Relaxed surfaces of GaBCo3 (Pm-3m)

Miller indices refer to the conventional cell with roughly a = 3.8 Å. A slab's termination, or an adsorbate's site, needn't be the most stable one. Unless it was free, the lattice is the bulk crystal's, which may come from another functional.

A (210) slab (16 B, 48 Co and 16 Ga atoms, net moment 4.9 μB), relaxed in r2SCAN:
80
Lattice="7.5471 0 0 0 8.3642 0 0 0 27.4908" pbc="T T F"
B 7.452 7.178 7.727
Co 5.76 2.867 7.757
Ga 3.406 2.937 7.958
Ga 0.536 3.054 7.995
Co 4.514 5.092 8.146
Co 6.944 5.233 8.106
Co 1.79 7.307 8.094
Co 5.57 7.357 8.096
B 1.98 0.879 8.384
B 5.685 0.996 8.429
Co 0.044 0.651 8.532
Co 2.135 4.862 8.677
Co 3.837 0.77 8.87
B 5.737 4.118 9.433
Ga 3.686 6.728 9.679
Co 1.923 2.292 9.768
Ga 0.263 6.599 9.896
Co 5.813 2.204 10.055
Co 5.809 8.253 10.288
Co 0.087 4.109 10.365
B 2.049 4.069 10.398
Co 1.925 8.328 10.362
Co 3.967 3.914 10.64
Co 5.705 5.736 10.804
Ga 3.81 1.478 11.266
Co 2.033 5.725 11.323
Ga 0.175 1.548 11.37
B 5.799 7.322 11.945
Co 5.982 3.52 12.023
Co 3.915 7.416 12.05
B 2.024 7.474 12.057
Co 1.833 3.31 12.182
Co 0.131 7.479 12.161
Co 5.762 0.751 12.765
Co 2.061 0.795 12.909
Ga 3.916 5.017 12.909
Ga 0.191 5.012 13
Co 3.921 2.6 13.516
B 5.831 2.456 13.602
Co 5.817 6.582 13.696
Co 2.043 6.668 13.794
B 2.057 2.429 13.889
Co 0.147 2.285 13.975
Ga 3.964 8.238 14.491
Co 5.834 4.09 14.582
Ga 0.142 8.232 14.582
Co 1.988 4.134 14.726
Co 5.607 1.575 15.309
Co 3.905 5.77 15.33
Co 0.142 5.833 15.44
B 5.797 5.776 15.434
Co 2.208 1.365 15.468
B 2.026 5.927 15.546
Ga 3.949 3.337 16.121
Ga 0.037 3.407 16.225
Co 5.807 7.525 16.167
Co 1.932 7.514 16.687
Co 0.193 0.971 16.851
Co 3.861 0.776 17.126
B 5.822 0.816 17.093
Co 5.699 4.922 17.128
Co 2.035 4.996 17.203
Co 2.04 2.681 17.435
Ga 4.036 6.65 17.595
Co 5.697 2.593 17.723
Ga 7.46 6.522 17.812
B 1.964 0.768 18.058
Co 0.064 4.115 18.621
Co 5.908 0.024 18.814
Co 3.818 4.235 18.959
B 1.912 3.89 19.062
B 5.753 4.006 19.106
Co 0.74 8.157 19.344
Co 1.797 5.892 19.395
Co 5.564 5.943 19.397
Co 3.171 8.017 19.385
Ga 4.309 1.831 19.495
Ga 7.18 1.949 19.533
Co 1.986 2.018 19.734
B 3.679 6.071 19.764

A (210) slab (8 B, 24 Co and 8 Ga atoms, net moment 3.8 μB), relaxed in r2SCAN with the first 15 atoms held:
40
Lattice="3.7736 0 0 0 8.3642 0 0 0 26.6488" pbc="T T F"
Co 0 4.145 11.22
B 1.887 4.145 11.22
Co 1.887 8.327 11.22
Ga 0 1.628 12.062
Co 1.887 5.811 12.062
Co 1.887 3.294 12.903
Co 0 7.476 12.903
B 1.887 7.476 12.903
Co 1.887 0.777 13.745
Ga 0 4.959 13.745
Co 0 2.443 14.587
B 1.887 2.443 14.587
Co 1.887 6.625 14.587
Co 1.887 4.108 15.429
Ga 0 8.29 15.429
Co 1.887 3.921 7.413
Ga 0 8.28 7.369
B 1.887 5.847 7.592
Co 1.887 1.519 7.721
Co 0 5.764 8.038
Co 1.887 7.405 8.694
Ga 0 3.159 8.754
B 1.887 0.789 9.451
Co 1.887 5.012 9.522
Co 0 0.755 9.692
Co 1.887 2.477 10.332
Ga 0 6.627 10.427
Co 1.887 1.564 16.246
Co 0 5.817 16.245
B 1.887 5.768 16.369
Ga 0 3.243 16.953
Co 1.887 7.582 17.006
Co 0 0.75 17.891
B 1.887 0.891 18.141
Co 1.887 5.366 18.256
Co 1.887 2.745 18.488
Ga 0 6.719 18.602
Co 0 4.212 19.255
Co 1.887 7.886 19.458
B 1.887 4.153 19.737

A (100) slab (4 B, 12 Co and 4 Ga atoms, net moment 1 μB), relaxed in r2SCAN with the first 10 atoms held:
20
Lattice="3.7736 0 0 0 3.7736 0 0 0 27.083" pbc="T T F"
Co 1.887 0 10.742
Co 0 1.887 10.742
B 1.887 1.887 10.742
Ga 0 0 12.608
Co 1.887 1.887 12.608
Co 1.887 0 14.475
Co 0 1.887 14.475
B 1.887 1.887 14.475
Ga 0 0 16.341
Co 1.887 1.887 16.341
B 1.887 1.887 6.77
Co 1.887 0 7.273
Co 0 1.887 7.273
Co 1.887 1.887 8.833
Ga 0 0 8.959
Co 1.887 0 18.158
Co 0 1.887 18.158
B 1.887 1.887 18.242
Ga 0 0 19.911
Co 1.887 1.887 20.074

A (110) slab (8 B, 24 Co and 8 Ga atoms), relaxed in r2SCAN:
40
Lattice="5.3366 0 0 0 7.4646 0 0 0 24.6932" pbc="T T F"
Co 1.665 1.866 7.479
Co 1.665 5.598 7.479
B 5.176 1.866 8.066
B 5.176 5.598 8.066
Co 0.016 0 8.478
Co 0.016 3.732 8.478
Ga 2.669 0 8.637
Ga 2.669 3.732 8.637
Co 3.912 1.866 9.522
Co 3.912 5.598 9.522
Co 1.155 1.866 9.81
Co 1.155 5.598 9.81
Ga 5.295 0 11.021
B 2.667 1.866 10.976
Ga 5.295 3.732 11.021
B 2.667 5.598 10.976
Co 2.689 0 11.11
Co 2.689 3.732 11.11
Co 4.112 1.866 12.248
Co 4.112 5.598 12.248
Co 1.444 1.866 12.445
Co 1.444 5.598 12.445
Co 0.02 0 13.583
Co 0.02 3.732 13.583
Ga 2.626 0 13.672
B 5.335 1.866 13.717
Ga 2.626 3.732 13.672
B 5.335 5.598 13.717
Co 3.823 1.866 14.884
Co 3.823 5.598 14.884
Co 1.243 1.866 15.171
Co 1.243 5.598 15.171
Ga 0.001 0 16.057
Ga 0.001 3.732 16.057
Co 2.685 0 16.215
Co 2.685 3.732 16.215
B 2.508 1.866 16.627
B 2.508 5.598 16.627
Co 4.334 1.866 17.214
Co 4.334 5.598 17.214

A (111) slab (10 B, 30 Co and 10 Ga atoms), relaxed in r2SCAN:
50
Lattice="5.3366 0 0 0 9.176 0 0 0 24.8732" pbc="T T F"
B 0 9.151 6.915
Co 1.455 3.81 8.146
Co 3.882 3.81 8.146
Co 1.256 8.415 8.103
Co 4.081 8.415 8.103
Co 0 1.306 8.218
Ga 2.668 1.487 8.223
Co 2.668 5.869 8.151
Ga 0 6.062 8.227
B 0 3.005 9.039
B 2.668 7.53 9.037
Co 2.668 9.08 10.214
Co 1.307 2.271 10.296
Co 4.03 2.271 10.296
Co 0 4.48 10.285
Co 1.365 6.837 10.291
Co 3.971 6.837 10.291
Ga 0 9.074 10.317
Ga 2.668 4.515 10.382
B 2.668 1.442 11.31
B 0 6.038 11.326
Co 1.334 0.657 12.415
Co 4.003 0.657 12.415
Ga 0 2.969 12.437
Co 2.668 2.968 12.437
Co 0 7.557 12.437
Ga 2.668 7.557 12.437
Co 1.334 5.28 12.458
Co 4.003 5.28 12.458
B 0 9.075 13.548
B 2.668 4.496 13.563
Ga 2.668 1.422 14.491
Co 0 1.458 14.587
Co 1.307 3.667 14.577
Co 4.03 3.667 14.577
Ga 0 6.041 14.556
Co 1.365 8.278 14.583
Co 3.971 8.278 14.583
Co 2.668 6.034 14.658
B 0 2.932 15.834
B 2.668 7.583 15.837
Ga 0 9.053 16.646
Co 2.668 0.068 16.723
Co 1.455 2.127 16.727
Co 3.881 2.127 16.727
Ga 2.668 4.452 16.65
Co 0 4.631 16.653
Co 1.256 6.697 16.77
Co 4.081 6.697 16.77
B 0 5.961 17.957

A (100) slab (16 B, 48 Co and 16 Ga atoms, net moment 0.1 μB), relaxed in r2SCAN:
80
Lattice="5.3366 0 0 0 10.6732 0 0 0 28.9492" pbc="T T F"
Co 2.668 0.706 6.963
Co 0 1.962 6.963
Ga 2.668 3.014 7.452
Ga 0 10.327 7.452
B 2.668 5.277 8.569
B 0 8.065 8.569
B 0 2.785 8.728
B 2.668 10.557 8.728
Co 1.334 1.334 8.957
Co 4.002 1.334 8.957
Co 1.334 6.671 9.019
Co 4.002 6.671 9.019
Co 1.356 4.016 9.18
Co 3.981 4.016 9.18
Co 1.312 9.325 9.18
Co 4.024 9.325 9.18
Co 2.668 0.171 10.75
Co 0 2.497 10.75
Co 2.668 5.484 10.702
Co 0 7.858 10.702
Ga 0 0.019 10.807
Ga 2.668 2.649 10.807
Ga 0 5.344 10.776
Ga 2.668 7.997 10.776
Co 1.331 4.006 12.497
Co 4.006 4.006 12.497
Co 1.338 9.335 12.497
Co 3.999 9.335 12.497
B 2.668 0.005 12.613
B 0 2.663 12.613
B 2.668 5.345 12.585
B 0 7.997 12.585
Co 1.334 1.334 12.793
Co 4.002 1.334 12.793
Co 1.334 6.671 12.774
Co 4.002 6.671 12.774
Ga 2.668 2.701 14.479
Co 0 2.846 14.486
Co 2.668 5.158 14.463
Ga 0 5.303 14.469
Ga 2.668 8.039 14.469
Co 0 8.184 14.463
Co 2.668 10.496 14.486
Ga 0 10.64 14.479
Co 1.334 1.334 16.176
Co 4.002 1.334 16.176
Co 1.334 6.671 16.153
Co 4.002 6.671 16.153
B 2.668 5.342 16.336
B 0 7.999 16.336
B 2.668 0.008 16.364
B 0 2.66 16.364
Co 1.338 3.999 16.451
Co 3.999 3.999 16.451
Co 1.33 9.343 16.451
Co 4.006 9.343 16.451
Ga 0 5.355 18.142
Ga 2.668 7.987 18.142
Ga 0 0.008 18.173
Co 2.668 0.147 18.247
Co 0 2.522 18.247
Ga 2.668 2.66 18.173
Co 2.668 5.509 18.199
Co 0 7.833 18.199
Co 1.312 3.989 19.77
Co 4.024 3.989 19.77
Co 1.356 9.353 19.77
Co 3.981 9.353 19.77
Co 1.334 1.334 19.93
Co 4.002 1.334 19.93
Co 1.334 6.671 19.993
Co 4.002 6.671 19.993
B 2.668 5.22 20.222
B 0 8.121 20.222
B 0 2.728 20.38
B 2.668 10.614 20.38
Ga 0 4.991 21.499
Ga 2.668 8.35 21.499
Co 2.668 6.042 21.986
Co 0 7.3 21.986
